Relaxed structures: amorphous SiO2/HfO2 with an oxide layer of 50% Be and 50% Yb

Each slab has the added oxide between SiO2 below and HfO2 above. Learned potentials melted, quenched and relaxed it. DFT then relaxed only its middle, for up to 12 steps.

A slab (Be4Hf24O106Si24Yb4), relaxed in r2SCAN:
162
Lattice="10.5 0 0 0 10.5 0 0 0 28" pbc="T T F"
O 4.816 9.271 5.297
O 5.303 1.534 5.423
O 2.946 6.941 5.52
O 7.318 10.379 5.508
O 1.127 8.597 5.611
O 5.71 4.229 5.724
Si 5.718 0.02 5.871
O 1.994 0.681 5.941
O 5.503 6.865 6.005
Si 4.252 7.87 6.013
O 0.053 6.23 6.087
O 7.854 5.862 6.223
Si 1.434 7.113 6.206
O 9.991 10.393 6.214
Si 5.011 2.874 6.305
O 3.381 3.003 6.271
O 0.699 2.908 6.381
Si 1.025 9.971 6.44
Si 8.499 0.38 6.52
O 8.59 2.023 6.498
Si 6.28 5.552 6.512
Si 2.096 2.129 6.697
Si 9.253 5.872 7.055
Si 9.8 2.844 7.228
O 5.594 0.103 7.494
O 3.852 8.416 7.48
O 9.397 4.352 7.594
O 5.571 2.79 7.85
O 1.685 7.072 7.826
O 1.512 9.627 7.97
O 8.112 10.235 7.963
O 6.005 5.307 8.113
O 2.183 1.842 8.301
O 9.069 6.907 8.319
Si 2.499 8.381 8.361
O 10.091 1.973 8.564
Si 6.66 10.375 8.676
Si 5.738 3.947 8.989
O 6.394 8.915 9.348
Si 0.966 1.904 9.393
O 6.535 0.979 9.777
Si 9.68 7.062 9.847
O 7.028 3.502 9.916
Be 6.689 7.642 9.938
O 2.936 8.556 9.891
O 0.064 8.417 9.99
O 4.639 4.385 10.077
O 0.884 0.551 10.253
O 0.974 3.229 10.297
O 10.435 5.745 10.421
Si 7.025 2.122 10.783
O 8.34 7.412 10.766
O 6.196 6.496 10.922
Si 0.382 9.697 10.944
Be 5.087 5.344 11.17
O 3.916 0.164 11.333
Si 0.637 4.483 11.251
O 8.426 1.791 11.416
Si 3.173 9.208 11.364
O 5.809 2.077 11.889
O 2.008 4.851 11.973
Si 7.388 6.873 12.036
O 1.625 9.338 11.964
O 9.703 9.96 12.006
O 3.973 8.236 12.294
Be 9.021 0.847 12.378
Si 4.538 1.231 12.402
O 10.082 4.009 12.441
O 4.791 5.325 12.692
O 8.099 5.689 12.849
O 3.334 2.243 12.867
O 6.812 8.015 12.997
Hf 3.25 4.264 13.404
Si 9.401 5 13.56
Yb 4.617 7.18 13.82
O 4.897 0.546 13.859
O 9.039 0.934 13.886
O 0.014 6.136 13.866
Yb 0.207 9.647 14.06
O 2.787 6.03 14.338
Yb 6.972 9.768 14.356
O 1.513 0.776 14.594
O 1.413 8.132 14.715
Si 1.29 6.556 14.841
Yb 10.378 2.202 14.916
O 1.853 3.391 14.891
O 4.596 3.425 14.889
O 9.023 4.114 14.869
Hf 3.301 1.618 14.968
O 8.817 9.003 15.01
O 5.511 8.483 15.262
O 0.996 5.833 16.268
O 3.808 0.29 16.521
O 9.951 0.749 16.549
O 6.938 2.628 16.621
O 6.766 5.205 16.655
O 6.897 10.317 16.653
O 3.321 2.672 16.804
Hf 5.167 3.799 16.811
O 10.376 3.254 16.92
O 3.585 5.213 16.851
Hf 8.415 3.949 16.964
Hf 1.778 4.065 16.954
Hf 5.036 9.229 17.01
Hf 8.928 9.354 16.96
O 3.117 8.282 17.145
O 0.316 8.768 17.092
O 8.04 7.823 17.764
Si 1.708 8.773 17.835
Hf 6.908 1.239 18.217
O 5.27 7.585 18.182
Hf 3.433 1.296 18.312
Hf 10.276 1.57 18.326
Hf 6.941 6.352 18.323
Hf 3.561 6.496 18.336
O 5.192 2.379 18.386
O 1.655 2.329 18.491
O 8.526 2.513 18.518
O 8.583 5.114 18.632
O 1.907 10.187 18.654
O 8.731 10.462 18.744
O 1.659 5.118 18.781
O 5.185 5.097 18.788
O 5.21 10.359 18.753
O 1.67 7.545 18.912
Be 0.726 6.359 19.024
O 3.48 0.973 20.388
O 6.976 0.969 20.389
O 10.481 0.968 20.394
O 3.482 6.223 20.396
O 6.978 6.219 20.398
O 10.477 6.218 20.398
O 3.475 3.696 20.59
O 6.976 3.695 20.59
O 10.481 3.692 20.589
O 3.476 8.947 20.593
O 6.979 8.942 20.588
O 10.477 8.943 20.585
Hf 1.728 4.807 20.883
Hf 5.227 4.809 20.883
Hf 8.73 4.808 20.88
Hf 1.727 10.059 20.875
Hf 5.229 10.057 20.876
Hf 8.727 10.058 20.875
Hf 3.477 2.22 21.975
Hf 6.976 2.221 21.973
Hf 10.478 2.222 21.976
Hf 3.477 7.473 21.98
Hf 6.979 7.471 21.98
Hf 10.478 7.475 21.977
O 1.735 0.926 22.348
O 5.229 0.926 22.347
O 8.721 0.93 22.345
O 1.726 3.367 22.408
O 5.224 3.367 22.404
O 8.729 3.369 22.401
O 1.734 6.179 22.352
O 5.228 6.176 22.358
O 8.73 6.178 22.354
O 1.723 8.62 22.402
O 5.229 8.616 22.401
O 8.729 8.62 22.401

A slab (Be4Hf24O106Si24Yb4), relaxed in r2SCAN:
162
Lattice="10.5 0 0 0 10.5 0 0 0 28" pbc="T T F"
O 3.835 1.949 5.138
O 5.42 7.312 5.137
O 4.566 9.791 5.22
O 7.179 9.641 5.299
O 4.214 4.76 5.385
O 2.009 0.063 5.572
O 0.617 8.298 5.629
O 9.753 10.49 5.63
O 2.869 7.014 5.676
Si 5.799 8.831 5.703
Si 3.579 0.453 5.781
O 0.619 5.64 5.764
Si 4.319 6.324 5.88
O 7.817 1.751 5.988
Si 3.627 3.347 5.984
Si 8.202 0.136 6.11
Si 0.658 9.84 6.126
O 2.006 3.444 6.162
Si 1.352 7.005 6.225
O 9.778 3.491 6.272
Si 0.667 4.243 6.594
Si 8.435 2.931 6.972
O 5.976 8.555 7.296
O 3.978 0.544 7.359
O 4.425 3.103 7.38
O 7.401 4.099 7.495
O 4.625 6.351 7.483
O 0.725 9.852 7.735
O 8.092 10.269 7.705
O 1.272 7.04 7.858
Si 4.677 1.736 8.218
O 0.771 4.534 8.193
O 8.822 2.155 8.339
Si 5.634 7.336 8.309
O 6.238 1.427 8.542
Si 7.788 0.97 8.753
O 6.863 6.361 8.759
Si 6.827 4.766 8.897
Si 1.442 5.81 8.934
O 1.468 1.627 9.194
Si 1.067 10.497 9.16
O 2.946 5.524 9.419
O 5.338 4.433 9.464
O 4.028 1.682 9.717
O 5.244 8.021 9.682
O 2.127 9.556 9.921
O 7.733 4.251 10.138
O 10.306 0.343 10.199
O 7.71 0.539 10.298
O 0.579 6.029 10.268
O 10.014 3.172 10.431
Si 4.152 5.065 10.406
Si 0.435 1.866 10.464
Si 4.188 2.261 11.203
Si 8.711 3.649 11.221
O 3.621 3.758 11.264
O 4.555 6.168 11.489
Si 2.531 9.189 11.456
Si 7.037 1.111 11.638
O 5.757 2.139 11.628
O 2.018 7.661 11.748
Si 0.803 6.584 11.758
Yb 5.772 8.089 11.754
O 4.045 9.289 11.855
O 1.056 2.02 11.951
O 8.168 2.292 12.088
O 9.848 7.191 12.09
O 3.505 1.433 12.481
O 8.932 4.651 12.469
O 1.649 10.07 12.51
O 6.54 10.4 12.554
O 1.318 5.586 12.931
O 7.365 6.758 12.852
Si 1.915 1.089 12.956
Si 8.87 6.271 13.005
Yb 3.432 6.626 13.392
O 5.14 7.7 13.805
Hf 5.16 0.818 14.086
O 4.58 4.99 14.155
Yb 8.507 2.889 14.261
O 1.627 1.367 14.5
O 9.47 6.22 14.485
Yb 6.24 6.124 14.672
O 10.448 3.547 14.831
Be 3.802 3.89 14.82
O 6.873 1.317 14.871
O 4.183 2.387 14.929
Hf 0.791 5.359 14.975
O 2.266 7.042 15.123
O 7.441 4.352 15.236
O 4.063 10.389 15.312
O 9.367 1.314 15.413
Be 0.318 2.062 15.399
O 2.486 4.314 15.561
Hf 2.953 1.363 16.282
Hf 7.911 1.047 16.771
O 1.072 2.05 16.808
O 6.082 6.014 16.832
O 0.652 6.177 16.842
Hf 2.267 7.571 17.026
O 1.461 9.386 16.979
O 6.353 2.442 17.121
Be 2.912 4.385 17.054
Hf 7.305 4.295 17.223
O 7.005 9.61 17.252
O 8.786 2.876 17.506
O 3.484 3.034 17.529
O 3.277 5.712 17.758
O 4.064 0.622 17.906
O 4.091 8.109 17.917
O 9.319 0.501 18.114
Be 7.719 8.438 18.096
O 8.495 5.45 18.216
O 9.194 8.114 18.266
Hf 0.01 2.402 18.458
Hf 5.041 6.294 18.459
Hf 0.181 9.587 18.485
Hf 5.329 9.649 18.451
Hf 5.047 2.385 18.576
Hf 10.211 6.163 18.585
O 5.931 4.34 18.909
O 0.713 4.284 18.963
O 1.187 7.722 19
O 6.474 7.857 19.001
O 1.148 0.809 19.124
O 6.319 0.829 19.121
O 5.12 2.575 20.661
O 10.374 2.559 20.662
O 5.123 6.064 20.661
O 10.378 6.062 20.663
O 5.122 9.562 20.654
O 10.371 9.568 20.657
O 2.398 9.567 20.849
O 2.399 2.569 20.86
O 7.648 2.568 20.856
O 2.401 6.066 20.857
O 7.653 6.062 20.85
O 7.645 9.564 20.86
Hf 1.283 0.816 21.143
Hf 6.536 0.816 21.142
Hf 1.286 4.317 21.148
Hf 6.532 4.317 21.146
Hf 1.286 7.817 21.141
Hf 6.535 7.811 21.142
Hf 3.869 2.568 22.247
Hf 9.12 2.564 22.244
Hf 3.871 6.067 22.246
Hf 9.119 6.062 22.244
Hf 3.869 9.566 22.237
Hf 9.122 9.563 22.242
O 5.162 0.818 22.609
O 10.413 0.811 22.616
O 5.163 4.319 22.621
O 10.412 4.312 22.618
O 5.163 7.817 22.613
O 10.413 7.819 22.61
O 2.722 0.815 22.668
O 7.973 0.817 22.67
O 2.722 4.32 22.678
O 7.971 4.317 22.672
O 2.722 7.82 22.668
O 7.973 7.809 22.67

A slab (Be4Hf24O106Si24Yb4), relaxed in r2SCAN:
162
Lattice="10.5 0 0 0 10.5 0 0 0 28" pbc="T T F"
O 3.696 0.195 5.1
O 1.957 2.213 5.138
O 0.95 10.071 5.187
O 6.264 9.827 5.301
O 7.103 7.134 5.474
O 8.821 9.131 5.483
Si 2.177 0.62 5.56
O 6.562 4.452 5.568
O 9.173 5.46 5.564
O 1.336 4.87 5.654
O 0.394 7.495 5.815
O 3.919 3.954 5.913
Si 7.304 8.705 5.928
Si 5.102 0.3 5.957
Si 2.313 3.588 6.004
Si 7.601 5.665 6.011
Si 10.387 9.056 5.971
O 5.554 1.892 6.077
Si 0.138 5.901 6.165
Si 5.445 3.518 6.371
O 2.238 0.575 7.169
O 4.855 10.169 7.441
O 6.982 8.707 7.542
O 10.259 9.547 7.514
O 2.057 3.175 7.552
O 7.612 5.646 7.633
O 0.058 5.784 7.779
O 5.776 3.847 7.961
Si 1.889 1.726 8.236
O 4.657 7.613 8.346
Si 5.565 8.991 8.307
O 0.335 1.472 8.633
Si 6.919 4.729 8.765
O 2.025 7.205 8.792
Si 10.296 10.442 8.842
Si 0.62 6.423 9.136
O 8.786 0.028 9.343
O 8.02 3.674 9.331
Si 3.473 7.412 9.481
O 2.759 1.769 9.622
O 9.975 7.412 9.779
O 5.779 9.661 9.768
O 6.335 5.552 9.989
O 0.657 9.642 10.03
O 0.974 5.438 10.394
O 3.49 8.751 10.424
O 3.757 6.266 10.555
Si 8.248 3.187 10.856
Si 10.437 8.486 10.919
Yb 7.566 10.312 10.907
Si 4.696 9.592 11.078
Si 2.885 1.591 11.235
O 7.292 1.899 11.204
O 9.762 2.895 11.229
O 4.091 0.509 11.467
Si 6.584 5.481 11.617
O 1.473 1.037 11.839
O 9.258 9.2 11.816
O 7.707 4.348 11.878
Si 1.048 5.898 11.959
O 0.734 7.543 12.036
O 7.001 6.935 12.069
Si 3.955 6.122 12.18
O 5.829 9.289 12.166
O 3.312 2.69 12.331
O 5.149 5.036 12.296
Be 10.439 3.497 12.392
O 2.478 5.675 12.689
Be 7.073 1.688 12.779
O 0.041 5.002 12.834
Be 6.091 7.846 12.898
O 4.396 7.434 13.014
O 7.951 0.439 13.088
Si 1.057 1.243 13.397
Si 9.104 9.886 13.389
O 5.963 2.271 13.502
O 0.034 0.047 13.731
O 0.364 2.691 13.66
Hf 4.179 2.034 14.09
O 2.325 0.969 14.382
O 6.493 7.865 14.441
O 8.956 8.726 14.419
O 8.96 6.16 14.81
O 2.277 8.705 14.877
Yb 10 4.297 15.05
O 6.449 5.345 14.998
Yb 0.215 7.821 14.966
Yb 4.453 8.463 15.04
O 4.864 0.258 15.092
Si 7.413 6.677 15.126
O 3.388 3.499 15.311
O 8.556 3.166 15.812
Be 5.933 1.123 15.867
O 5.703 2.683 16.113
Hf 4.984 4.629 16.074
O 4.281 6.617 16.197
Hf 2.101 10.245 16.164
O 0.292 9.361 16.409
O 0.868 1.564 16.603
O 7.441 7.128 16.713
O 7.179 0.866 16.784
O 0.713 4.268 16.928
O 0.151 6.86 16.921
O 3.374 1.221 17.117
Hf 2.358 3.045 17.12
O 3.509 8.98 17.244
Hf 7.456 2.959 17.304
O 6.242 4.606 17.689
O 3.409 4.743 17.71
Hf 3.641 6.79 18.052
O 8.723 4.684 18.219
Hf 0.157 8.524 18.205
Hf 0.129 1.093 18.372
Hf 10.488 5.505 18.358
Hf 7.249 6.181 18.376
O 9.234 9.918 18.55
O 1.526 10.082 18.465
Hf 4.089 0.098 18.578
Hf 7.293 0.11 18.581
O 5.724 9.51 18.573
O 8.743 1.96 18.789
O 5.549 1.583 18.92
O 1.683 2.347 18.95
O 5.402 6.971 18.918
O 1.744 7.174 18.893
O 9.123 7.17 18.951
O 0.167 0.709 20.544
O 3.664 0.709 20.542
O 7.169 0.71 20.543
O 0.169 5.958 20.541
O 3.672 5.96 20.543
O 7.173 5.959 20.539
O 0.172 3.237 20.741
O 3.673 3.237 20.743
O 7.175 3.238 20.74
O 0.172 8.487 20.737
O 3.672 8.488 20.737
O 7.17 8.487 20.734
Hf 1.921 2.125 21.028
Hf 5.424 2.127 21.027
Hf 8.922 2.125 21.029
Hf 1.922 7.376 21.024
Hf 5.421 7.376 21.022
Hf 8.921 7.375 21.022
Hf 0.172 4.711 22.129
Hf 3.673 4.711 22.129
Hf 7.175 4.714 22.127
Hf 0.17 9.961 22.127
Hf 3.67 9.963 22.127
Hf 7.17 9.96 22.126
O 1.919 0.757 22.501
O 5.418 0.758 22.499
O 8.92 0.758 22.504
O 1.923 6.006 22.497
O 5.424 6.008 22.496
O 8.921 6.01 22.5
O 1.921 8.816 22.549
O 8.919 8.817 22.546
O 1.921 3.565 22.557
O 5.425 3.567 22.553
O 8.923 3.568 22.554
O 5.421 8.816 22.55

A slab (Be4Hf24O106Si24Yb4), relaxed in r2SCAN:
162
Lattice="10.5 0 0 0 10.5 0 0 0 28" pbc="T T F"
O 8.274 3.358 5.027
O 6.327 1.685 5.108
O 5.627 4.313 5.342
O 10.084 5.055 5.436
O 4.597 10.316 5.468
O 1.891 0.118 5.567
Si 6.782 3.162 5.599
O 0.167 2.249 5.741
Si 9.652 3.538 5.883
O 1.067 7.062 5.889
O 9.02 7.674 5.908
O 9.786 10.264 5.868
Si 5.993 0.391 6.036
O 7.184 9.766 5.97
O 3.271 8.268 6.108
O 3.303 5.57 6.183
Si 10.114 6.482 6.246
Si 3.222 9.884 6.188
Si 0.534 0.724 6.27
Si 8.67 9.215 6.399
Si 4.653 4.762 6.608
Si 2.508 6.942 6.6
O 6.888 3.154 7.227
O 4.352 3.371 7.444
O 9.363 3.619 7.466
O 5.704 0.952 7.56
O 5.41 5.811 7.574
O 3.261 10.345 7.74
O 9.987 6.098 7.838
O 0.81 0.624 7.9
Si 5.638 2.513 8.033
O 8.748 9.251 8.02
O 2.224 7.022 8.193
Si 9.175 4.836 8.505
O 6.569 7.898 8.518
Si 2.168 0.381 8.79
O 7.698 5.417 8.769
Si 6.348 6.304 8.774
Si 7.812 8.73 9.227
O 2.915 1.712 9.379
O 5.495 2.376 9.657
Si 2.251 7.353 9.776
O 9.729 4.336 9.875
O 5.48 6.055 10.113
O 7.33 10.013 10.104
O 3.695 4.053 10.191
O 0.737 7.697 10.195
O 3.316 8.525 10.221
O 1.524 10.321 10.162
Si 3.957 2.496 10.3
O 8.632 7.81 10.328
O 2.806 6.198 10.764
Si 4.211 5.394 10.873
O 0.02 2.05 10.999
Si 0.549 0.595 11.196
Be 9.567 4.717 11.249
Si 9.99 7.565 11.2
O 9.714 10.159 11.229
Si 8.151 10.446 11.465
O 7.931 1.565 11.7
Be 9.229 2.495 11.671
O 9.977 6.063 11.829
Si 3.591 8.721 11.831
O 3.984 2.072 11.866
O 4.106 10.216 12.095
O 4.728 5.194 12.4
O 4.744 7.77 12.423
Yb 5.861 1.052 12.481
O 9.339 3.808 12.455
O 1.476 0.621 12.595
O 10.189 8.319 12.636
Be 3.192 0.892 12.694
O 2.271 8.357 12.692
O 7.326 9.814 12.7
Si 4.986 6.485 13.398
Hf 10.463 5.064 13.646
Si 0.963 8.26 13.633
O 1.665 4.193 13.907
O 6.458 6.801 13.972
Si 1.494 0.554 14.297
O 5.709 0.562 14.4
O 3.09 0.806 14.361
O 0.836 6.905 14.503
O 3.98 6.275 14.642
O 0.971 9.541 14.632
Yb 6.664 9.025 14.796
O 4.507 3.129 14.902
O 0.643 1.627 15.077
O 9.339 5.088 15.128
Hf 3.116 4.434 15.152
Yb 7.478 5.866 15.643
O 7.91 7.839 15.855
Hf 4.864 1.461 15.96
O 6.637 0.372 16.639
O 5.515 8.528 16.601
O 2.284 3.271 16.727
O 2.696 5.751 16.716
O 5.699 5.587 16.825
Yb 0.897 7.232 16.811
O 2.642 8.386 16.94
O 9.424 0.775 17.009
Hf 0.558 2.112 17.02
O 6.049 2.826 17.006
O 9.386 3.267 17.049
O 9.757 8.456 17.145
Hf 4.261 7.079 17.224
Be 8.379 7.695 17.377
Hf 7.806 1.868 17.516
O 4.125 0.404 17.593
O 8.396 6.079 17.703
O 1.107 0.523 18.116
O 0.7 5.716 18.288
Hf 6.09 9.723 18.258
Hf 5.713 4.342 18.415
Hf 2.452 4.529 18.414
Hf 2.629 9.738 18.416
Hf 9.699 9.876 18.435
Hf 9.506 4.669 18.472
O 7.715 8.53 18.668
O 4.154 5.782 18.777
O 7.689 0.577 18.947
O 0.757 3.235 18.886
O 4.133 3.254 18.89
O 7.665 3.488 18.917
O 4.364 8.535 18.893
O 0.88 8.624 18.967
O 2.499 4.467 20.533
O 6.001 4.471 20.534
O 9.492 4.471 20.535
O 2.499 9.716 20.528
O 6 9.719 20.529
O 9.491 9.72 20.529
O 2.503 1.94 20.723
O 6.004 1.943 20.729
O 9.502 1.944 20.727
O 2.502 7.19 20.725
O 6.002 7.192 20.73
O 9.501 7.193 20.727
Hf 0.753 3.056 21.015
Hf 4.253 3.056 21.015
Hf 7.752 3.061 21.018
Hf 0.752 8.304 21.011
Hf 4.254 8.305 21.012
Hf 7.752 8.31 21.015
Hf 2.502 0.468 22.111
Hf 6.003 0.47 22.115
Hf 9.501 0.471 22.113
Hf 2.502 5.719 22.115
Hf 6.003 5.72 22.119
Hf 9.501 5.721 22.118
O 0.754 1.616 22.54
O 4.252 1.615 22.541
O 7.753 1.617 22.541
O 0.751 4.425 22.486
O 4.252 4.425 22.488
O 7.75 4.427 22.496
O 0.753 6.867 22.541
O 4.252 6.867 22.542
O 7.753 6.869 22.543
O 0.75 9.675 22.481
O 4.251 9.674 22.483
O 7.75 9.676 22.491

A slab (Be4Hf24O106Si24Yb4), relaxed in r2SCAN:
162
Lattice="10.5 0 0 0 10.5 0 0 0 29" pbc="T T F"
O 10.432 10.447 5.431
O 2.629 0.649 5.532
O 0.204 5.222 5.529
O 2.8 4.302 5.648
O 7.85 9.579 5.554
O 0.784 2.546 5.709
O 8.093 5.905 5.72
O 5.471 4.987 5.76
O 6.049 7.687 5.913
O 9.876 7.841 5.882
O 5.212 10.276 5.928
Si 1.084 0.961 6.012
Si 1.238 4.073 6.11
Si 9.383 9.387 6.124
O 4.524 2.376 6.244
Si 6.55 6.152 6.227
Si 9.622 6.257 6.229
Si 4.257 4.004 6.344
Si 6.425 9.243 6.312
Si 4.026 0.804 6.4
O 1.032 0.646 7.6
O 1.184 4.244 7.722
O 9.28 9.691 7.729
O 6.723 6.075 7.821
O 9.85 6.064 7.848
O 3.598 0.367 7.933
O 4.113 4.438 7.901
O 6.734 9.429 7.914
O 3.884 8.071 8.361
Si 2.177 0.593 8.722
Si 0.467 5.274 8.742
Si 8.024 10.09 8.677
O 7.815 1.216 8.768
O 5.628 2.714 9.047
O 1.497 6.631 8.976
Si 2.407 7.947 9.177
O 1.876 9.472 9.219
Si 4.579 3.926 9.35
Si 6.617 6.076 9.441
Si 4.731 8.258 9.762
Si 6.882 2.072 9.867
O 6.143 7.546 9.883
O 1.978 1.501 9.979
O 5.434 5.118 9.99
O 0.225 4.571 10.127
O 8.472 9.554 10.125
O 3.283 3.606 10.272
O 7.916 5.724 10.345
O 4.987 9.691 10.415
O 7.758 3.209 10.604
O 3.388 7.597 10.558
O 6.209 1.255 11.088
Si 2.596 2.428 11.158
Si 7.908 4.556 11.515
Si 0.402 4.46 11.744
Si 8.619 9.974 11.682
Si 5.719 10.338 11.727
O 9.348 0.953 11.8
O 1.405 8.443 11.783
O 0.956 2.782 11.89
Be 2.646 7.621 11.939
O 9.375 4.508 12.245
O 3.448 1.76 12.251
O 7.149 9.774 12.263
O 1.514 5.339 12.411
O 9.492 8.977 12.623
O 6.812 4.816 12.662
Si 10.498 1.579 12.788
O 4.163 4.576 12.8
Si 0.593 9.114 12.952
O 4.785 10.109 13.004
O 0.928 0.269 13.15
O 3.329 7.158 13.189
Be 2.961 5.459 13.28
Si 5.514 4.376 13.602
O 6.21 7.841 14.024
O 9.992 2.302 14.089
O 5.928 2.826 14.067
Yb 4.218 1.424 14.231
Hf 4.383 8.334 14.375
O 0.921 8.606 14.431
O 2.622 5.19 14.827
O 2.375 2.252 14.922
Hf 7.882 8.102 14.993
O 9.286 6.698 15.121
Be 2.078 3.734 15.243
O 5.336 4.939 15.159
O 3.602 10.005 15.189
O 8.028 9.975 15.423
Yb 1.623 0.021 15.515
Yb 0.837 6.665 15.536
O 8.35 4.171 15.754
Be 3.854 5.547 15.852
O 3.822 7.244 16.027
Hf 9.758 2.82 16.065
Hf 6.584 3.193 16.073
O 0.828 4.206 16.127
O 5.184 1.687 16.36
O 10.44 0.87 16.579
O 6.938 7.411 16.596
O 7.992 1.867 16.763
O 1.521 8.367 16.867
Yb 8.387 5.898 17.136
O 9.251 8.447 17.215
O 3.314 4.807 17.346
Hf 8.639 10.417 17.264
O 2.51 0.931 17.36
O 6.489 4.487 17.591
O 10.491 6.166 17.67
Hf 3.321 8.035 17.929
Hf 4.364 1.037 17.989
O 10.31 3.014 18.075
O 4.772 9.474 18.051
Hf 1.35 4.638 18.187
Hf 6.415 8.067 18.439
Hf 0.87 1.297 18.487
O 4.832 6.791 18.546
Hf 0.305 8.278 18.468
Hf 4.917 4.668 18.734
O 7.363 9.882 18.784
O 10.072 10.226 18.81
O 4.693 2.716 18.938
O 2.126 6.618 18.869
O 2.093 2.911 19
O 2.079 9.542 19.009
O 7.783 6.68 19.097
O 6.111 8.254 20.449
O 0.936 4.779 20.453
O 6.018 4.961 20.48
O 0.944 1.132 20.6
O 0.779 8.02 20.561
O 3.402 8.18 20.64
O 6.214 1.215 20.697
O 3.48 4.718 20.699
O 3.419 1.062 20.785
Hf 2.579 2.926 20.927
Hf 2.373 6.381 20.945
Hf 7.406 9.875 20.933
O 8.674 4.419 20.989
Hf 2.291 9.877 21.01
Hf 7.615 6.245 21.116
O 8.65 8.271 21.16
O 8.725 0.787 21.585
Hf 7.527 2.724 22.075
Hf 4.889 8.153 22.054
Hf 10.253 4.604 22.173
Hf 5.009 4.854 22.208
Hf 10.312 7.946 22.211
Hf 4.941 0.967 22.307
Hf 10.486 1.267 22.306
O 4.166 2.931 22.377
O 1.25 2.93 22.453
O 1.059 6.357 22.515
O 3.746 6.471 22.544
O 6.238 6.683 22.49
O 6.185 9.69 22.503
O 9.119 6.297 22.634
O 3.635 9.814 22.616
O 0.658 9.841 22.659
O 9.337 2.877 23.015
O 6.698 4.21 22.994
O 6.467 1.657 23.315

A slab (Be4Hf24O106Si24Yb4), relaxed in r2SCAN:
162
Lattice="10.5 0 0 0 10.5 0 0 0 28" pbc="T T F"
O 8.019 7.15 5.011
O 6.321 9.27 5.116
O 5.318 6.712 5.262
O 4.869 4.063 5.403
O 8.17 0.663 5.466
O 5.598 1.404 5.638
Si 6.573 7.713 5.589
O 0.346 6.641 5.658
O 3.066 2.214 5.816
Si 6.651 0.181 5.903
O 2.818 5.676 5.909
Si 4.449 5.534 6.003
Si 9.285 6.987 6.049
O 0.367 1.914 6.054
Si 4.62 2.615 6.136
O 8.524 3.012 6.235
Si 9.27 1.555 6.331
O 1.88 10.378 6.381
Si 1.857 1.486 6.613
Si 1.638 6.504 6.66
O 9.398 8.479 6.702
O 8.886 5.684 6.932
O 2.342 7.92 6.98
O 6.735 7.722 7.208
Si 8.494 4.187 7.348
O 6.513 10.289 7.501
O 4.791 5.529 7.598
Si 1.972 9.331 7.614
O 9.37 0.597 7.654
O 4.869 2.918 7.737
O 7.057 4.287 8.048
Si 9.541 9.507 7.958
O 1.124 5.967 8.126
O 2.27 1.735 8.201
Si 6.81 8.898 8.318
O 9.59 3.572 8.376
Si 5.484 4.293 8.393
O 0.569 9.319 8.451
O 3.149 9.835 8.606
O 8.314 9.041 8.953
O 5.61 8.817 9.39
Si 1.9 2.045 9.715
Si 0.99 5.946 9.737
O 1.118 3.432 9.756
Si 4.13 9.316 9.82
Si 10.033 3.692 9.917
O 5.388 4.433 9.997
O 10.087 5.276 10.277
O 0.866 7.446 10.314
O 0.927 0.977 10.394
O 2.357 5.408 10.471
O 3.249 2.255 10.619
O 3.422 8.075 10.553
O 9.375 2.686 10.987
O 4.296 10.447 10.991
Be 10.248 1.449 11.195
Si 2.019 7.914 11.337
Si 5.691 4.917 11.511
O 6.554 6.281 11.715
Si 3.731 1.236 11.758
O 1.456 9.301 11.861
Si 2.627 5.315 12.077
O 4.216 4.932 12.291
O 6.59 3.969 12.522
O 10.222 0.791 12.603
O 2.281 6.865 12.557
O 2.419 0.96 12.836
O 1.7 4.347 12.93
Si 1.089 10.468 12.857
O 4.611 1.801 12.982
Hf 7.474 5.907 13.48
Yb 8.692 1.781 13.927
O 9.58 7.914 13.982
Be 3.38 1.525 14.093
Yb 5.323 3.48 14.262
O 8.731 4.625 14.334
O 1.062 9.74 14.314
O 8.204 10.302 14.32
O 7.161 7.766 14.535
O 5.901 5.518 14.559
Be 0.395 8.315 14.595
O 3.758 8.144 14.785
Si 8.442 8.797 14.773
O 3.186 2.935 14.888
Yb 1.086 3.941 14.859
O 6.923 2.283 15.053
O 10.382 2.193 15.152
O 3.5 0.547 15.296
Yb 5.377 7.271 15.599
Hf 2.601 9.285 15.7
Be 9.016 4.745 15.869
O 1.028 7.883 15.934
O 0.007 5.353 16.151
O 8.92 8.728 16.366
O 5.101 3.32 16.692
Hf 3.418 2.059 16.757
O 8.749 3.41 16.848
O 1.635 3.278 16.915
Hf 6.901 2.024 17.007
O 8.212 5.926 17.019
O 1.593 0.654 17.1
O 8.62 0.843 17.185
Hf 10.386 1.912 17.207
Hf 10.062 7.101 17.192
O 5.236 0.831 17.262
O 5.629 5.934 17.305
O 6.079 8.259 17.561
O 3.259 8.972 17.605
Si 7.005 6.841 17.941
O 0.223 8.557 18.437
Hf 5.09 4.408 18.528
O 8.271 7.772 18.549
Hf 8.781 9.72 18.502
Hf 5.111 9.834 18.541
O 3.433 3.109 18.623
O 6.898 3.271 18.638
Hf 8.716 4.392 18.631
Hf 1.746 4.311 18.695
Hf 1.699 9.875 18.674
O 10.4 3.187 18.814
O 10.439 5.744 18.923
O 6.968 0.077 19.083
O 10.408 0.485 19.065
O 3.332 5.581 19.06
O 3.451 0.365 19.206
O 6.974 5.739 19.209
O 1.684 9.713 20.747
O 5.194 9.714 20.748
O 8.688 9.715 20.747
O 1.688 4.462 20.752
O 5.184 4.463 20.755
O 8.693 4.466 20.754
O 1.692 1.741 20.935
O 5.187 1.742 20.94
O 8.69 1.741 20.941
O 1.689 6.987 20.945
O 5.189 6.989 20.942
O 8.687 6.99 20.943
Hf 3.438 0.624 21.226
Hf 6.938 0.624 21.229
Hf 10.44 0.622 21.227
Hf 3.438 5.87 21.237
Hf 6.937 5.874 21.234
Hf 10.438 5.871 21.237
Hf 1.691 3.206 22.333
Hf 5.188 3.206 22.335
Hf 8.691 3.207 22.334
Hf 1.688 8.457 22.332
Hf 5.189 8.458 22.331
Hf 8.688 8.461 22.332
O 3.434 4.497 22.711
O 6.939 4.5 22.705
O 10.443 4.499 22.711
O 3.436 9.748 22.694
O 6.94 9.753 22.703
O 10.438 9.751 22.702
O 3.438 2.054 22.76
O 6.938 2.06 22.756
O 10.442 2.057 22.754
O 3.441 7.307 22.763
O 6.937 7.31 22.76
O 10.437 7.309 22.76
